Relaxed structures from a DFT study of CH2CHCHO adsorbed on Cu(111)

They can include metastable forms and reference structures, such as a clean host or a free molecule. Learned potentials proposed many of the starting structures, and made any amorphous part.

A slab (C3Cu64H4O), relaxed in rev-vdW-DF2 with the first 32 atoms held:
72
Lattice="10.2041 0 0 -5.102 8.837 0 0 0 22.5" pbc="T T F"
Cu 1.276 0.736 6
Cu 3.826 0.736 6
Cu 6.378 0.736 6
Cu 8.929 0.736 6
Cu 0 2.946 6
Cu 2.551 2.946 6
Cu 5.102 2.946 6
Cu 7.653 2.946 6
Cu -1.276 5.155 6
Cu 1.275 5.155 6
Cu 3.826 5.155 6
Cu 6.378 5.155 6
Cu -2.551 7.364 6
Cu 0 7.364 6
Cu 2.551 7.364 6
Cu 5.102 7.364 6
Cu 0 0 8.083
Cu 2.551 0 8.083
Cu 5.102 0 8.083
Cu 7.653 0 8.083
Cu -1.276 2.209 8.083
Cu 1.275 2.209 8.083
Cu 3.826 2.209 8.083
Cu 6.378 2.209 8.083
Cu -2.551 4.418 8.083
Cu 0 4.418 8.083
Cu 2.551 4.418 8.083
Cu 5.102 4.418 8.083
Cu -3.827 6.628 8.083
Cu -1.276 6.628 8.083
Cu 1.276 6.628 8.083
Cu 3.826 6.628 8.083
Cu -0.028 1.494 10.14
Cu -1.309 3.692 10.134
Cu -2.574 5.904 10.133
Cu -0.03 5.902 10.129
Cu 2.515 5.914 10.134
Cu 5.077 5.909 10.138
Cu -3.853 8.117 10.137
Cu -1.302 8.127 10.146
Cu 3.796 8.124 10.143
Cu 2.545 1.495 10.177
Cu 5.072 1.488 10.212
Cu 7.607 1.483 10.156
Cu 1.267 3.688 10.169
Cu 3.799 3.695 10.164
Cu 6.33 3.69 10.168
Cu 1.24 8.143 10.164
Cu 1.218 0.745 12.182
Cu 8.906 0.764 12.2
Cu -0.04 2.969 12.205
Cu 7.635 2.979 12.189
Cu -1.313 5.163 12.202
Cu 1.232 5.191 12.203
Cu 6.352 5.205 12.193
Cu 3.787 5.252 12.168
Cu -0.036 7.329 12.17
Cu -2.608 7.352 12.185
Cu 2.521 7.39 12.195
Cu 5.065 7.4 12.207
Cu 3.766 0.648 12.254
Cu 6.388 0.759 12.32
Cu 2.491 3.014 12.262
Cu 5.084 3.056 12.25
O 3.816 2.74 13.903
C 3.645 1.478 14.282
C 4.718 0.577 14.447
C 6.103 0.95 14.356
H 6.328 2.001 14.563
H 2.65 1.193 14.657
H 6.81 0.252 14.813
H -0.647 8.408 14.788

A slab (C3Cu64H4O), relaxed in rev-vdW-DF2 with the first 32 atoms held:
72
Lattice="10.2041 0 0 -5.102 8.837 0 0 0 22.5" pbc="T T F"
Cu 1.276 0.736 6
Cu 3.826 0.736 6
Cu 6.378 0.736 6
Cu 8.929 0.736 6
Cu 0 2.946 6
Cu 2.551 2.946 6
Cu 5.102 2.946 6
Cu 7.653 2.946 6
Cu -1.276 5.155 6
Cu 1.275 5.155 6
Cu 3.826 5.155 6
Cu 6.378 5.155 6
Cu -2.551 7.364 6
Cu 0 7.364 6
Cu 2.551 7.364 6
Cu 5.102 7.364 6
Cu 0 0 8.083
Cu 2.551 0 8.083
Cu 5.102 0 8.083
Cu 7.653 0 8.083
Cu -1.276 2.209 8.083
Cu 1.275 2.209 8.083
Cu 3.826 2.209 8.083
Cu 6.378 2.209 8.083
Cu -2.551 4.418 8.083
Cu 0 4.418 8.083
Cu 2.551 4.418 8.083
Cu 5.102 4.418 8.083
Cu -3.827 6.628 8.083
Cu -1.276 6.628 8.083
Cu 1.276 6.628 8.083
Cu 3.826 6.628 8.083
Cu 2.521 1.489 10.145
Cu 5.076 1.501 10.148
Cu 7.622 1.494 10.145
Cu 3.799 3.695 10.141
Cu -0.035 5.909 10.141
Cu 2.532 5.902 10.133
Cu -3.858 8.117 10.141
Cu -1.3 8.123 10.137
Cu 1.249 8.113 10.132
Cu 3.796 8.107 10.123
Cu -0.037 1.506 10.166
Cu -1.308 3.712 10.177
Cu 1.226 3.691 10.171
Cu 6.373 3.707 10.191
Cu -2.6 5.9 10.177
Cu 5.095 5.889 10.168
Cu 6.326 0.73 12.189
Cu 8.897 0.691 12.172
Cu 1.241 0.762 12.212
Cu 3.791 0.779 12.208
Cu 7.618 2.858 12.216
Cu 2.511 2.969 12.211
Cu 5.052 2.969 12.2
Cu 1.261 5.194 12.182
Cu 3.776 5.176 12.204
Cu -1.287 5.278 12.204
Cu -2.587 7.445 12.182
Cu -0.022 7.417 12.193
Cu 2.515 7.376 12.2
Cu 5.06 7.398 12.181
Cu -0.022 2.96 12.283
Cu 6.303 5.184 12.345
O -1.477 3.332 13.912
C -1.549 4.606 14.258
C 6.141 4.649 14.372
C -2.791 5.28 14.436
H 6.109 3.563 14.501
H -0.64 5.075 14.67
H 5.29 5.19 14.789
H -2.725 6.327 14.75

A slab (C3Cu64H4O), relaxed in rev-vdW-DF2 with the first 32 atoms held:
72
Lattice="10.2041 0 0 -5.102 8.837 0 0 0 22.5" pbc="T T F"
Cu 1.276 0.736 6
Cu 3.826 0.736 6
Cu 6.378 0.736 6
Cu 8.929 0.736 6
Cu 0 2.946 6
Cu 2.551 2.946 6
Cu 5.102 2.946 6
Cu 7.653 2.946 6
Cu -1.276 5.155 6
Cu 1.275 5.155 6
Cu 3.826 5.155 6
Cu 6.378 5.155 6
Cu -2.551 7.364 6
Cu 0 7.364 6
Cu 2.551 7.364 6
Cu 5.102 7.364 6
Cu 0 0 8.083
Cu 2.551 0 8.083
Cu 5.102 0 8.083
Cu 7.653 0 8.083
Cu -1.276 2.209 8.083
Cu 1.275 2.209 8.083
Cu 3.826 2.209 8.083
Cu 6.378 2.209 8.083
Cu -2.551 4.418 8.083
Cu 0 4.418 8.083
Cu 2.551 4.418 8.083
Cu 5.102 4.418 8.083
Cu -3.827 6.628 8.083
Cu -1.276 6.628 8.083
Cu 1.276 6.628 8.083
Cu 3.826 6.628 8.083
Cu -0.029 1.496 10.141
Cu 2.516 1.486 10.137
Cu 5.068 1.488 10.142
Cu 7.628 1.492 10.143
Cu 3.796 3.698 10.136
Cu 6.349 3.701 10.145
Cu 5.072 5.921 10.124
Cu -3.862 8.122 10.134
Cu 1.243 8.113 10.146
Cu -1.302 3.708 10.174
Cu 1.243 3.727 10.17
Cu -2.569 5.904 10.164
Cu -0.036 5.888 10.209
Cu 2.504 5.905 10.158
Cu -1.291 8.106 10.155
Cu 3.781 8.114 10.152
Cu 1.237 0.753 12.206
Cu 3.787 0.757 12.206
Cu 6.335 0.771 12.188
Cu 8.89 0.76 12.198
Cu -0.012 2.941 12.195
Cu 7.587 2.939 12.197
Cu 2.533 2.952 12.184
Cu 5.059 2.957 12.209
Cu 3.83 5.166 12.163
Cu 6.296 5.18 12.186
Cu -2.61 7.412 12.191
Cu -0.031 7.397 12.232
Cu 2.517 7.4 12.22
Cu 5.057 7.393 12.2
Cu -1.41 5.179 12.27
Cu 1.288 5.175 12.308
C 1.128 6.458 14.144
O -1.205 4.727 14.225
C 1.155 5.051 14.428
H 0.173 6.965 14.353
C -0.036 4.27 14.495
H 2.002 7.034 14.467
H 2.08 4.583 14.777
H 0.051 3.239 14.895

A slab (C3Cu64H4O), relaxed in rev-vdW-DF2 with the first 32 atoms held:
72
Lattice="10.2041 0 0 -5.102 8.837 0 0 0 22.5" pbc="T T F"
Cu 1.276 0.736 6
Cu 3.826 0.736 6
Cu 6.378 0.736 6
Cu 8.929 0.736 6
Cu 0 2.946 6
Cu 2.551 2.946 6
Cu 5.102 2.946 6
Cu 7.653 2.946 6
Cu -1.276 5.155 6
Cu 1.275 5.155 6
Cu 3.826 5.155 6
Cu 6.378 5.155 6
Cu -2.551 7.364 6
Cu 0 7.364 6
Cu 2.551 7.364 6
Cu 5.102 7.364 6
Cu 0 0 8.083
Cu 2.551 0 8.083
Cu 5.102 0 8.083
Cu 7.653 0 8.083
Cu -1.276 2.209 8.083
Cu 1.275 2.209 8.083
Cu 3.826 2.209 8.083
Cu 6.378 2.209 8.083
Cu -2.551 4.418 8.083
Cu 0 4.418 8.083
Cu 2.551 4.418 8.083
Cu 5.102 4.418 8.083
Cu -3.827 6.628 8.083
Cu -1.276 6.628 8.083
Cu 1.276 6.628 8.083
Cu 3.826 6.628 8.083
Cu 2.506 1.477 10.149
Cu 5.072 1.492 10.134
Cu 7.63 1.498 10.146
Cu -1.302 3.701 10.142
Cu 6.348 3.706 10.139
Cu -2.589 5.914 10.14
Cu -1.31 8.108 10.134
Cu 1.244 8.121 10.142
Cu 3.805 8.118 10.139
Cu -0.007 1.482 10.169
Cu 1.255 3.709 10.157
Cu 3.789 3.708 10.158
Cu -0.009 5.899 10.178
Cu 2.522 5.903 10.179
Cu 5.051 5.905 10.18
Cu -3.858 8.136 10.17
Cu 3.833 0.725 12.171
Cu 6.348 0.769 12.211
Cu 8.879 0.762 12.193
Cu 2.536 2.902 12.15
Cu -0.063 2.984 12.165
Cu 5.088 2.955 12.179
Cu 7.611 2.977 12.206
Cu -1.333 5.191 12.202
Cu 6.339 5.174 12.21
Cu -2.588 7.378 12.205
Cu -0.042 7.403 12.208
Cu 2.517 7.443 12.176
Cu 5.065 7.393 12.209
Cu 1.217 5.235 12.286
Cu 3.797 5.214 12.298
Cu 1.235 0.714 12.384
O 2.46 4.82 13.973
C 1.401 2.66 14.201
H 0.423 3.182 14.203
C 2.53 3.522 14.23
C 1.403 1.234 14.401
H 2.343 0.786 14.741
H 3.472 3.143 14.661
H 0.514 0.808 14.873

A slab (C3Cu64H4O), relaxed in rev-vdW-DF2 with the first 32 atoms held:
72
Lattice="10.2041 0 0 -5.102 8.837 0 0 0 22.5" pbc="T T F"
Cu 1.276 0.736 6
Cu 3.826 0.736 6
Cu 6.378 0.736 6
Cu 8.929 0.736 6
Cu 0 2.946 6
Cu 2.551 2.946 6
Cu 5.102 2.946 6
Cu 7.653 2.946 6
Cu -1.276 5.155 6
Cu 1.275 5.155 6
Cu 3.826 5.155 6
Cu 6.378 5.155 6
Cu -2.551 7.364 6
Cu 0 7.364 6
Cu 2.551 7.364 6
Cu 5.102 7.364 6
Cu 0 0 8.083
Cu 2.551 0 8.083
Cu 5.102 0 8.083
Cu 7.653 0 8.083
Cu -1.276 2.209 8.083
Cu 1.275 2.209 8.083
Cu 3.826 2.209 8.083
Cu 6.378 2.209 8.083
Cu -2.551 4.418 8.083
Cu 0 4.418 8.083
Cu 2.551 4.418 8.083
Cu 5.102 4.418 8.083
Cu -3.827 6.628 8.083
Cu -1.276 6.628 8.083
Cu 1.276 6.628 8.083
Cu 3.826 6.628 8.083
Cu -0.027 1.487 10.149
Cu 5.065 1.491 10.138
Cu 7.619 1.49 10.146
Cu -1.312 3.702 10.134
Cu 6.341 3.704 10.137
Cu -2.585 5.911 10.133
Cu -0.034 5.908 10.133
Cu -3.857 8.12 10.143
Cu -1.31 8.115 10.134
Cu 1.243 8.115 10.145
Cu 2.517 1.505 10.167
Cu 1.26 3.686 10.171
Cu 3.768 3.707 10.219
Cu 2.536 5.902 10.173
Cu 5.06 5.901 10.162
Cu 3.796 8.116 10.152
Cu 1.221 0.743 12.209
Cu 3.803 0.725 12.176
Cu 6.34 0.752 12.21
Cu 8.878 0.761 12.207
Cu 5.102 2.945 12.173
Cu -0.091 2.969 12.172
Cu 7.612 2.966 12.209
Cu -1.318 5.179 12.203
Cu 1.206 5.19 12.166
Cu 6.37 5.183 12.182
Cu -2.586 7.379 12.196
Cu -0.041 7.381 12.206
Cu 2.5 7.408 12.205
Cu 5.069 7.408 12.191
Cu 2.473 2.904 12.349
Cu 3.807 5.224 12.296
C 2.321 2.048 14.408
C 2.496 3.442 14.432
C 3.798 4.066 14.419
O 3.988 5.321 14.404
H 4.675 3.377 14.517
H 3.186 1.396 14.566
H 1.64 4.108 14.593
H 1.353 1.619 14.671
